Relaxed structures: amorphous SiO2/HfO2 with an oxide layer of 75% Sn and 25% B

Each slab has the added oxide between SiO2 below and HfO2 above. Learned potentials melted, quenched and relaxed it. DFT then relaxed only its middle, for up to 12 steps.

A slab (B2Hf24O111Si24Sn6), relaxed in r2SCAN:
167
Lattice="10.5 0 0 0 10.5 0 0 0 29" pbc="T T F"
O 9.739 0.756 5.11
O 1.187 9.284 5.239
O 9.006 8.667 5.438
O 8.738 3.546 5.537
O 8.251 6.157 5.521
Si 10.173 9.781 5.696
O 3.973 8.956 5.839
O 2.245 6.961 5.896
O 6.047 0.08 5.955
Si 9.345 2.083 6.02
O 5.645 2.652 6.046
O 3.972 4.904 6.046
O 6.487 8.022 6.108
Si 2.411 8.58 6.111
Si 8.047 7.609 6.235
Si 8.325 4.835 6.458
Si 5.438 9.182 6.514
O 3.032 2.526 6.564
O 0.265 2.458 6.686
Si 4.377 3.445 6.678
Si 6.451 1.424 6.758
Si 2.793 5.747 6.825
O 8.058 1.578 6.881
Si 1.647 2.975 7.319
O 1.712 4.614 7.297
O 6.914 4.845 7.305
O 10.213 9.863 7.317
O 9.506 5.06 7.571
O 2.159 9.079 7.647
O 8.411 7.379 7.844
O 3.34 6.514 8.137
O 4.755 3.789 8.238
O 0.404 7.352 8.24
O 5.422 9.258 8.157
O 5.941 1.275 8.291
Si 0.667 8.96 8.261
Si 9.608 6.411 8.469
O 1.731 2.239 8.748
Si 6.05 4.673 8.686
Si 5.919 10.444 9.192
O 9.729 1.479 9.529
O 5.455 5.935 9.476
Si 3.915 6.461 9.633
O 7.006 3.844 9.669
O 0.576 9.247 9.848
O 7.446 10.428 9.825
Si 0.728 1.99 9.972
O 9.415 5.973 10.006
O 4.849 0.165 10.388
Si 8.583 0.859 10.548
O 2.831 5.599 10.504
O 4.145 7.792 10.56
O 1.399 0.879 10.937
O 0.657 3.33 10.853
Si 6.851 3.321 11.185
O 7.984 2.16 11.341
Si 0.541 10.047 11.26
O 5.41 2.599 11.426
Si 9.658 5.981 11.621
O 9.472 10.416 11.558
Si 5.001 1.052 11.746
O 0.655 6.651 11.79
Si 2.123 5.918 11.949
O 6.96 4.635 12.123
Si 4.512 7.556 12.145
B 7.039 6.011 12.182
O 8.267 6.655 12.19
O 5.894 6.752 12.275
O 9.746 4.584 12.448
O 6.256 0.365 12.528
Si 0.573 3.63 12.451
O 1.259 9.393 12.563
O 3.675 1.079 12.707
O 1.875 4.559 12.775
O 3.231 6.754 12.784
O 4.493 8.908 13.022
O 0.638 2.389 13.468
Sn 2.867 9.978 13.516
Sn 6.721 0.959 14.29
O 8.543 1.627 14.343
O 8.464 9.808 14.541
O 5.678 2.616 14.662
B 9.157 0.491 14.784
O 6.414 7.611 14.918
O 3.015 9.067 15.288
O 9.644 6.832 15.41
O 2.639 1.241 15.48
Sn 0.869 2.498 15.459
O 10.254 0.586 15.581
Sn 8.194 8.091 15.571
Sn 4.076 2.693 15.716
Sn 4.847 8.428 15.714
O 5.966 10.29 15.714
O 10.101 3.964 15.757
O 2.533 3.916 15.876
Hf 9.76 5.504 16.935
O 1.32 6.782 17.146
O 4.622 6.809 17.07
O 7.785 6.757 17.22
O 4.575 1.486 17.327
O 4.687 4.114 17.341
O 8.172 9.29 17.308
O 8.012 1.34 17.447
O 0.98 1.659 17.407
O 7.974 4.293 17.54
O 4.507 9.394 17.521
Hf 2.659 5.366 17.588
O 1.041 9.555 17.575
Hf 2.708 0.241 17.657
Hf 6.33 0.242 17.791
Hf 9.807 0.24 17.765
Hf 6.298 5.427 17.81
O 0.905 4.477 17.857
O 9.808 6.853 18.812
Hf 1.068 7.94 18.831
Hf 4.528 2.795 19.033
Hf 8.077 2.836 18.98
Hf 4.484 7.993 19.042
Hf 8.111 7.953 18.972
O 2.79 1.595 19.126
Hf 0.936 2.91 19.069
O 2.868 6.806 19.134
O 9.786 1.589 19.231
O 6.245 1.655 19.232
O 6.231 6.846 19.242
O 2.88 4.135 19.374
O 6.231 4.171 19.448
O 2.829 9.379 19.396
O 6.368 9.404 19.351
O 9.702 9.37 19.397
O 9.694 4.034 19.553
O 1.012 2.972 21.106
O 4.537 2.973 21.108
O 8.025 2.97 21.112
O 1.027 8.223 21.104
O 4.546 8.224 21.101
O 8.036 8.222 21.107
O 1.027 0.25 21.297
O 4.532 0.252 21.295
O 8.03 0.252 21.304
O 1.029 5.498 21.304
O 4.534 5.499 21.305
O 8.03 5.501 21.31
Hf 2.779 4.392 21.589
Hf 6.282 4.386 21.598
Hf 9.776 4.386 21.595
Hf 2.781 9.641 21.581
Hf 6.283 9.637 21.585
Hf 9.778 9.636 21.588
Hf 1.024 1.724 22.689
Hf 4.529 1.722 22.69
Hf 8.027 1.723 22.697
Hf 1.033 6.975 22.69
Hf 4.537 6.977 22.689
Hf 8.035 6.977 22.696
O 2.777 0.582 23.107
O 6.274 0.577 23.113
O 9.779 0.577 23.115
O 2.771 3.022 23.056
O 6.276 3.02 23.074
O 9.77 3.02 23.073
O 2.783 5.835 23.113
O 6.282 5.832 23.121
O 9.786 5.83 23.119
O 2.788 8.275 23.053
O 6.287 8.274 23.065
O 9.783 8.273 23.067

A slab (B2Hf24O111Si24Sn6), relaxed in r2SCAN:
167
Lattice="10.5 0 0 0 10.5 0 0 0 29" pbc="T T F"
O 8.508 2.124 5.392
O 2.84 7.321 5.442
O 8 7.351 5.403
O 0.157 7.94 5.359
O 0.565 1.267 5.546
O 5.884 2.443 5.631
O 5.411 6.386 5.607
O 2.162 9.77 5.556
O 3.276 1.653 5.763
O 7.429 4.682 5.76
O 9.048 9.944 5.758
Si 1.643 8.293 5.939
Si 9.534 1 6.025
Si 9.2 8.319 6.009
Si 7.337 3.072 6.065
Si 6.974 6.236 6.078
Si 1.981 0.748 6.171
Si 3.934 6.487 6.301
O 3.195 5.057 6.526
Si 4.66 1.943 6.581
O 4.979 0.571 7.397
O 1.437 8.235 7.536
O 9.583 1.3 7.628
O 9.196 7.953 7.612
O 7.467 2.858 7.673
O 4.41 3.12 7.67
O 7.012 6.582 7.68
O 4.149 7.168 7.743
O 1.915 0.639 7.817
Si 3.121 4.091 7.814
O 1.792 3.168 7.946
O 7.395 0.229 8.243
Si 8.22 1.629 8.431
Si 5.835 0.018 8.65
Si 8.152 7.243 8.64
Si 2.521 7.584 8.587
Si 1.863 1.843 8.909
O 3.506 4.967 9.108
O 1.518 6.406 9.201
O 5.356 9.134 9.321
O 9.284 6.314 9.481
O 5.632 1.167 9.799
O 3.167 2.034 9.849
O 7.509 8.048 9.848
O 2.692 8.652 9.806
O 0.653 1.676 9.947
O 8.386 1.814 9.973
Si 0.233 6.463 10.228
O 5.36 6.548 10.294
O 5.308 3.746 10.398
Si 4.48 5.162 10.37
Si 5.987 8.062 10.388
Si 4.647 2.238 10.456
O 0.454 7.902 11.004
Si 1.832 8.787 11.231
O 0.34 5.218 11.319
Si 0.654 1.307 11.53
Si 8.322 1.901 11.556
O 1.458 10.368 11.622
O 8.22 3.498 11.747
O 3.586 5.211 11.69
O 6.037 8.573 11.937
O 4.512 1.892 12.033
O 9.635 1.1 12.079
O 1.025 2.747 12.294
O 2.775 8.124 12.35
O 7.078 1.25 12.36
Si 0.608 4.3 12.637
O 7.631 6.667 12.733
Si 5.728 1.783 13.077
Hf 7.689 4.764 13.093
Sn 3.354 6.392 13.216
Si 6.483 7.709 13.275
O 6.064 3.349 13.623
O 9.702 4.414 13.613
O 1.727 4.976 13.599
O 5.251 6.74 13.661
O 5.293 0.809 14.267
O 6.95 8.53 14.613
O 2.15 0.845 14.692
O 2.237 7.116 14.713
O 3.904 5.042 15.039
O 7.54 4.817 15.131
B 2.145 8.396 15.215
Sn 5.562 3.993 15.542
O 0.889 8.888 15.509
Hf 3.861 0.551 15.602
O 9.222 1.956 15.569
O 0.806 3.375 15.704
Sn 9.453 4.229 15.702
Sn 2 5.165 15.745
O 3.316 8.981 15.661
Hf 0.811 1.369 16.003
B 8.018 1.445 16.03
O 0.042 5.932 16.022
O 7.038 2.396 16.226
O 4.343 2.515 16.153
O 7.893 0.18 16.529
Sn 6.971 8.831 16.588
Sn 0.316 7.77 17.094
O 2.501 1.225 17.223
O 2.263 6.669 17.225
O 5.121 9.966 17.209
O 5.716 7.425 17.375
O 8.907 8.546 17.426
O 5.624 4.455 17.547
O 2.343 4.191 17.561
O 8.802 4.354 17.588
Hf 3.749 8.142 17.745
O 0.144 0.617 17.779
O 1.856 8.964 17.95
Hf 3.769 2.813 18.151
Hf 7.336 2.986 18.209
O 5.652 2.007 18.611
O 0.199 6.74 18.824
O 8.484 1.677 18.933
Hf 8.998 10.306 18.877
Hf 1.815 0.099 19.029
Hf 2.038 5.464 19.116
Hf 5.759 5.854 19.105
Hf 5.309 0.177 19.229
Hf 9.117 5.562 19.246
O 3.875 6.692 19.159
O 7.495 6.73 19.23
O 7.095 9.69 19.442
O 3.453 1.335 19.467
O 3.775 9.341 19.507
O 3.686 4.18 19.673
O 7.2 4.28 19.702
O 0.317 4.363 19.687
O 0.149 9.583 19.743
O 1.971 0.153 21.296
O 5.468 0.16 21.293
O 8.966 0.156 21.294
O 1.97 5.405 21.297
O 5.467 5.411 21.295
O 8.969 5.405 21.293
O 1.968 2.876 21.489
O 5.468 2.883 21.487
O 8.969 2.879 21.489
O 1.968 8.126 21.491
O 5.468 8.133 21.494
O 8.969 8.128 21.484
Hf 0.219 3.993 21.779
Hf 3.717 3.996 21.778
Hf 7.219 3.997 21.776
Hf 0.219 9.242 21.776
Hf 3.717 9.245 21.78
Hf 7.219 9.247 21.777
Hf 1.968 1.406 22.881
Hf 5.468 1.41 22.877
Hf 8.967 1.408 22.879
Hf 1.967 6.656 22.882
Hf 5.467 6.66 22.882
Hf 8.968 6.659 22.876
O 0.216 0.112 23.247
O 0.218 5.363 23.25
O 7.218 5.365 23.25
O 3.719 0.114 23.254
O 7.218 0.115 23.252
O 0.218 2.554 23.308
O 3.717 2.556 23.305
O 7.217 2.557 23.302
O 3.719 5.364 23.253
O 0.215 7.805 23.305
O 3.716 7.806 23.309
O 7.221 7.807 23.304

A slab (B2Hf24O111Si24Sn6), relaxed in r2SCAN:
167
Lattice="10.5 0 0 0 10.5 0 0 0 29" pbc="T T F"
O 2.934 7.616 5.014
O 2.021 5.082 5.168
O 2.283 10.496 5.382
O 10.009 3.853 5.533
O 4.697 5.555 5.572
Si 3.159 6.142 5.698
O 1.854 2.555 5.787
O 7.084 4.106 5.788
Si 2.674 8.983 5.896
Si 1.091 3.98 5.966
O 6.705 0.15 6.146
O 9.384 10.019 6.343
Si 2.622 1.268 6.366
O 4.266 1.364 6.354
Si 8.585 3.684 6.379
Si 6.032 5.204 6.462
O 4.204 9.258 6.473
O 8.49 2.088 6.723
O 6.965 6.523 6.716
O 1.292 8.655 6.728
Si 5.177 0.056 6.753
Si 8.154 0.487 6.874
O 9.471 7.399 6.946
Si 10.236 8.835 7.139
O 2.877 6.383 7.285
O 1.141 4.42 7.532
O 8.774 4.814 7.56
Si 8.352 6.4 7.578
O 2.164 1.002 7.926
O 5.543 4.683 7.936
Si 2.068 5.465 8.348
O 5.476 10.496 8.316
O 8.065 0.122 8.452
O 3.923 2.848 8.612
O 10.206 9.215 8.719
Si 4.537 4.25 9.124
O 7.964 6.884 9.06
Si 2.945 1.693 9.184
O 0.888 6.151 9.273
O 3.186 5.083 9.386
Si 9.104 9.958 9.585
Si 5.522 0.62 9.823
O 6.306 2.085 9.815
O 7.565 4.532 10.007
O 3.926 0.782 10.065
O 1.912 2.306 10.257
Si 7.876 6.055 10.435
O 10.086 0.42 10.463
O 8.804 2.51 10.607
Si 7.312 3.077 10.623
O 5.112 4.476 10.633
O 8.334 9.059 10.682
Si 0.441 6.403 10.806
O 9.348 6.202 11.111
O 5.993 10.305 11.138
O 1.058 7.79 11.347
O 6.617 6.481 11.407
Si 9.562 1.472 11.549
Si 5.188 5.698 11.748
Si 1.904 1.986 11.836
O 1.244 5.369 11.884
O 3.956 6.696 11.921
O 2.423 0.49 12.148
O 6.953 3.104 12.195
O 0.317 2.239 12.252
Sn 7.469 9.762 12.321
O 8.636 0.807 12.694
O 2.593 3.075 12.813
Sn 2.201 7.065 12.813
O 5.329 4.915 13.173
Si 6.12 3.55 13.474
Sn 1.122 4.16 13.549
O 2.759 8.744 13.643
Si 2.445 10.302 13.608
O 9.665 4.645 13.731
O 7.896 8.35 13.697
O 5.222 2.322 13.95
O 0.478 7.261 14.06
O 1.021 0.354 14.234
O 6.143 10.335 14.175
O 3.556 0.466 14.594
O 2.146 5.62 14.596
Hf 9.126 6.732 14.65
O 7.158 3.957 14.68
Si 5.08 0.966 14.78
O 0.617 2.632 15.034
B 0.998 1.292 15.224
Sn 9.061 3.368 15.305
Hf 6.635 8.724 15.402
O 7.091 6.692 15.451
O 8.702 1.584 15.965
Hf 1.227 6.966 16.033
O 9.649 7.617 16.016
O 4.825 8.388 15.991
O 9.517 5.164 16.103
O 4.625 4.391 16.166
Sn 6.438 5.061 16.338
O 5.336 1.188 16.376
O 1.482 0.864 16.452
O 1.855 8.869 16.509
B 2.127 10.196 16.771
O 7.69 9.309 16.891
O 7.736 3.848 17.215
O 2.812 6.562 17.493
O 0.426 6.135 17.747
Hf 3.988 8.314 17.745
O 3.197 10.315 17.666
Hf 8.838 1.396 17.94
O 2.803 3.009 17.853
O 5.471 6.264 17.928
Hf 9.088 8.404 17.934
Sn 4.316 1.646 18.007
O 10.224 3.061 17.967
Hf 3.983 4.788 17.994
O 10.015 10.281 17.987
Hf 9.25 4.9 18.216
O 8.127 6.613 18.295
O 5.289 3.372 18.752
O 5.54 8.864 18.849
O 7.305 0.809 18.947
O 0.389 8.306 19.203
Hf 1.26 3.145 19.336
Hf 1.492 6.628 19.404
Hf 6.498 7.14 19.526
O 2.661 4.823 19.612
O 2.098 1.328 19.744
O 3.164 7.899 19.706
Hf 0.727 10.293 19.703
O 4.72 0.966 19.804
O 7.968 8.73 19.78
O 10.001 1.43 19.908
O 8.018 4.2 19.874
O 0.054 4.894 19.914
Hf 6.332 10.231 20.437
Hf 6.261 3.457 20.629
O 5.307 5.448 20.607
O 7.722 6.566 21.089
O 7.059 1.768 21.308
O 5.682 8.085 21.27
O 2.155 9.893 21.268
O 1.79 3.249 21.394
O 2.009 6.509 21.408
O 10.166 9.868 21.392
Hf 3.366 1.257 21.53
Hf 9.005 4.937 21.648
O 10.052 6.727 21.646
Hf 8.972 1.114 21.683
O 4.415 3.075 21.683
Hf 3.309 4.87 21.708
Hf 3.597 8.294 21.717
O 9.661 3.033 21.887
O 4.593 10.218 21.955
Hf 8.668 8.236 22.053
O 7.665 10.03 22.051
O 7.096 4.449 22.428
Hf 6.223 6.313 22.507
O 4.227 6.46 22.768
Hf 0.973 9.966 22.981
Hf 0.797 3.082 23.088
Hf 0.912 6.62 23.107
O 2.186 1.298 23.193
O 2.266 8.345 23.347
O 10.181 1.117 23.375
O 2.178 4.724 23.416
O 10.202 4.907 23.428
O 7.498 7.44 23.458
O 10.239 8.377 23.532

A slab (B2Hf24O111Si24Sn6), relaxed in r2SCAN:
167
Lattice="10.5 0 0 0 10.5 0 0 0 29" pbc="T T F"
O 0.076 7.246 5.072
O 2.615 6.814 5.248
O 7.717 6.801 5.601
O 5.443 2.107 5.739
O 3.907 4.44 5.653
O 1.752 9.341 5.714
O 6.523 4.466 5.79
Si 1.427 7.761 5.824
O 3.986 0.092 5.898
O 5.176 6.732 5.89
Si 9.23 7.217 6.001
Si 3.738 6.014 6.08
O 6.92 10.473 6.084
Si 5.208 3.607 6.216
O 9.103 8.836 6.187
Si 5.449 0.635 6.418
Si 6.545 5.991 6.357
Si 2.524 10.424 6.646
O 1.488 1.186 6.872
Si 8.323 10.082 6.855
O 9.539 5.99 7.045
O 9.348 0.839 7.057
O 10.342 3.313 7.086
O 1.266 7.563 7.44
Si 0.108 1.765 7.566
O 3.376 6.123 7.665
O 5.057 3.62 7.832
Si 10.142 4.735 7.866
O 5.37 0.556 8.037
O 6.45 5.825 8.008
O 2.964 9.984 8.164
O 7.96 9.428 8.281
Si 2.001 6.512 8.436
O 1.083 5.178 8.476
Si 5.653 4.68 8.895
Si 4.172 0.146 9.043
O 9.202 4.397 9.094
O 0.072 1.772 9.189
O 3.631 1.524 9.706
O 6.777 4.011 9.794
Si 8.288 9.738 9.832
O 4.457 5.056 9.889
O 2.216 7.032 9.964
O 9.929 9.925 10.022
O 7.658 0.707 10.247
Si 8.22 4.471 10.326
O 4.632 9.675 10.278
Si 0.045 0.859 10.546
O 7.62 8.484 10.65
O 8.366 5.944 10.969
O 1.484 1.176 11.175
Si 3.002 1.74 11.183
O 8.485 3.278 11.368
Si 4.22 4.642 11.433
Si 8.057 1.707 11.487
O 3.276 3.313 11.531
Si 2.493 7.055 11.572
Si 8.251 7.399 11.703
O 9.56 1.151 11.85
Si 4.203 9.666 11.873
O 3.029 8.527 12.008
O 3.599 5.978 12.067
O 3.693 0.672 12.196
O 5.674 4.558 12.155
O 9.582 8.159 12.169
O 6.708 1.672 12.392
O 1.236 6.497 12.435
O 5.358 9.38 12.97
O 7.4 6.948 13.077
B 6.158 2.546 13.294
O 7.877 9.843 13.585
O 4.875 2.613 13.654
Sn 6.604 5.259 13.7
O 10.322 4.589 13.777
Si 0.688 5.961 13.856
Sn 9.647 9.117 13.922
O 7.124 3.334 14.025
O 0.861 10.054 14.078
Si 6.388 9.702 14.2
O 1.952 2.583 14.278
O 10.226 7.204 14.382
Sn 0.178 2.983 14.917
O 6.096 0.592 15.021
B 1.846 9.889 15.029
O 2.955 0.153 15.065
O 9.197 1.697 15.126
Hf 3.679 1.989 15.129
O 1.613 5.962 15.217
O 6.252 8.516 15.316
O 6.288 5.748 15.562
Sn 7.341 1.997 15.846
O 9.208 8.8 16.028
O 1.699 8.954 16.058
Sn 7.517 7.321 16.226
O 5.497 2.788 16.29
Hf 0.446 7.289 16.303
O 9.161 6.226 16.508
O 2.989 2.986 16.704
O 0.244 3.717 16.798
O 7.833 3.684 16.872
Hf 5.8 4.367 17.484
O 3.97 10.285 17.618
O 7.438 0.771 17.678
O 0.332 0.497 17.847
Hf 2.126 4.29 17.792
Hf 9.244 4.628 17.912
O 3.982 5.347 17.938
O 0.708 5.916 17.889
O 7.167 5.97 17.94
O 7.326 8.637 17.867
O 0.347 8.47 18.085
Hf 9.195 9.687 18.198
Hf 2.116 9.789 18.154
Sn 5.731 9.896 18.267
O 6.201 3.271 19.039
O 2.499 8.087 19.132
O 9.206 2.92 19.169
O 1.64 3.142 19.233
O 5.386 8.149 19.289
Hf 0.411 1.68 19.525
Hf 7.447 1.885 19.558
Hf 3.918 6.671 19.55
Hf 0.451 7.035 19.578
Hf 7.229 7.147 19.569
O 9.046 8.21 19.645
O 9.274 5.675 19.78
O 1.905 0.262 19.904
O 6.029 0.388 19.928
O 9.12 0.4 19.905
O 2.131 5.711 20.008
O 5.708 5.77 20.067
O 0.424 1.582 21.643
O 3.915 1.582 21.642
O 7.421 1.577 21.64
O 0.427 6.829 21.624
O 3.91 6.83 21.625
O 7.421 6.824 21.622
O 0.422 4.3 21.835
O 3.922 4.301 21.836
O 7.422 4.295 21.826
O 0.425 9.554 21.826
O 3.921 9.554 21.826
O 7.423 9.55 21.819
Hf 2.172 0.173 22.123
Hf 5.673 0.168 22.118
Hf 9.174 0.167 22.119
Hf 2.172 5.417 22.114
Hf 5.673 5.412 22.109
Hf 9.172 5.411 22.109
Hf 0.422 2.83 23.23
Hf 3.922 2.831 23.229
Hf 7.422 2.828 23.226
Hf 0.424 8.077 23.21
Hf 3.921 8.079 23.211
Hf 7.423 8.076 23.205
O 2.171 1.535 23.605
O 5.673 1.532 23.596
O 9.172 1.53 23.598
O 2.172 3.98 23.648
O 5.675 3.977 23.648
O 9.169 3.975 23.647
O 2.171 6.785 23.589
O 5.671 6.783 23.576
O 9.174 6.78 23.577
O 2.173 9.227 23.642
O 5.674 9.223 23.637
O 9.171 9.22 23.635

A slab (B2Hf24O111Si24Sn6), relaxed in r2SCAN:
167
Lattice="10.5 0 0 0 10.5 0 0 0 29" pbc="T T F"
O 3.287 2.171 5.244
O 3.533 9.895 5.188
O 1.272 0.677 5.277
O 3.229 7.18 5.538
O 9.991 2.781 5.631
Si 2.821 0.724 5.791
O 2.45 4.68 5.755
O 5.011 3.895 5.932
O 9.232 0.253 5.98
Si 0.002 1.269 6.038
O 7.404 2.807 6.088
Si 3.462 3.5 6.151
Si 3.416 8.642 6.219
Si 2.376 6.126 6.449
Si 8.826 3.444 6.559
O 0.836 6.633 6.611
O 8.62 5.064 6.658
Si 6.089 3.212 6.935
O 1.993 8.897 7.015
O 7.237 9.408 7.106
O 4.726 8.61 7.152
Si 8.752 9.887 7.28
O 3.221 0.674 7.397
O 6.768 6.92 7.352
Si 0.744 7.982 7.541
O 9.786 8.64 7.452
O 0.48 1.343 7.598
O 5.498 1.942 7.757
O 3.233 3.182 7.75
Si 7.53 5.58 7.774
Si 6.188 8.374 7.77
O 6.457 4.384 7.987
O 3.021 6.167 7.964
O 9.069 2.975 8.101
Si 3.953 1.817 8.299
O 8.807 0.345 8.599
Si 9.789 1.639 8.658
O 1.114 7.453 9.12
O 8.23 5.864 9.208
O 6.163 8.475 9.376
Si 2.456 6.298 9.459
O 3.775 1.924 9.883
O 1.442 5.09 9.928
O 10.245 1.843 10.16
O 5.495 0.252 10.441
O 3.606 6.537 10.514
Sn 0.028 6.119 10.77
Si 7.884 6.054 10.8
Si 5.889 9.249 10.783
O 8.863 7.492 10.96
Si 4.619 1.401 11.178
O 6.401 6.074 11.287
O 9.743 10.028 11.351
Si 9.61 1.16 11.481
O 9.011 5.075 11.477
O 8.073 1.534 11.72
O 4.749 8.62 11.713
O 7.227 9.249 11.661
O 5.662 2.471 11.816
O 0.98 7.297 11.94
Si 8.745 8.883 11.89
O 3.515 0.871 12.225
Sn 4.746 6.732 12.241
O 0.068 1.712 12.636
Si 6.934 2.029 12.79
O 2.934 5.867 13.091
Si 1.774 7.115 13.324
O 9.038 8.528 13.429
O 2.705 8.388 13.51
O 6.355 0.818 13.697
O 7.599 3.18 13.71
B 2.987 4.601 13.746
Sn 3.148 10.268 13.771
O 4.221 4.061 13.872
O 5.553 6.844 14.009
O 1.817 3.995 14.084
Si 0.068 1.224 14.17
O 9.351 0.191 14.401
O 1.467 0.507 14.461
O 0.849 6.664 14.499
B 9.415 9.308 14.521
O 10.226 2.683 14.975
O 4.348 9.99 15.228
Si 1.104 3.509 15.473
Si 4.673 3.92 15.482
O 8.445 5.741 15.514
Sn 5.829 0.721 15.624
Hf 8.121 3.638 15.58
O 6.186 4.564 15.642
O 9.905 8.716 15.604
Sn 6.536 6.654 15.717
O 4.659 2.364 15.879
O 7.108 8.547 15.989
O 7.409 1.887 16.14
O 3.6 4.962 16.115
Hf 10.127 6.807 16.076
O 1.855 2.415 16.324
O 0.717 4.793 16.389
O 1.033 7.161 17.541
O 6.186 0.177 17.574
O 8.99 3.331 17.611
Sn 2.382 5.31 17.704
O 6.201 6.787 17.728
O 8.981 7.246 17.774
O 1.04 10.376 17.853
O 3.54 10.393 17.908
O 8.704 0.015 18.016
O 3.441 7.028 17.978
Hf 7.602 8.791 17.956
Hf 2.33 1.574 18.059
O 6.306 3.527 18.197
Hf 7.498 1.864 18.263
O 3.129 3.514 18.299
Hf 2.262 8.767 18.293
O 0.939 5.15 19.143
O 0.804 1.947 19.276
Hf 4.967 7.063 19.299
Hf 4.839 3.339 19.426
Hf 10.032 3.604 19.352
Hf 10.165 6.978 19.397
O 6.195 8.781 19.415
Hf 4.994 10.466 19.364
Hf 10.177 10.498 19.364
O 0.924 8.665 19.721
O 3.612 1.609 19.818
O 6.14 1.574 19.754
O 3.679 8.72 19.848
O 8.874 1.83 19.868
O 4.211 5.264 19.853
O 9.001 5.291 19.919
O 8.918 8.712 19.853
O 4.872 3.486 21.517
O 10.124 3.48 21.533
O 4.873 6.987 21.513
O 10.124 6.982 21.533
O 4.871 10.488 21.516
O 10.122 10.479 21.53
O 2.346 3.486 21.715
O 7.598 3.488 21.721
O 2.343 6.985 21.71
O 7.6 6.99 21.722
O 2.344 10.482 21.711
O 7.596 10.492 21.723
Hf 3.463 1.735 21.997
Hf 8.714 1.738 22.017
Hf 3.462 5.237 21.997
Hf 8.715 5.238 22.017
Hf 3.462 8.735 21.995
Hf 8.714 8.741 22.016
Hf 0.883 3.482 23.112
Hf 6.124 3.489 23.104
Hf 0.882 6.983 23.112
Hf 6.124 6.99 23.102
Hf 0.882 10.481 23.11
Hf 6.123 10.49 23.105
O 2.034 1.732 23.529
O 4.833 1.742 23.473
O 7.274 1.741 23.539
O 10.091 1.732 23.486
O 2.03 5.236 23.529
O 4.831 5.242 23.471
O 7.272 5.24 23.534
O 10.087 5.231 23.49
O 2.031 8.73 23.529
O 4.832 8.74 23.469
O 7.271 8.741 23.535
O 10.087 8.739 23.489
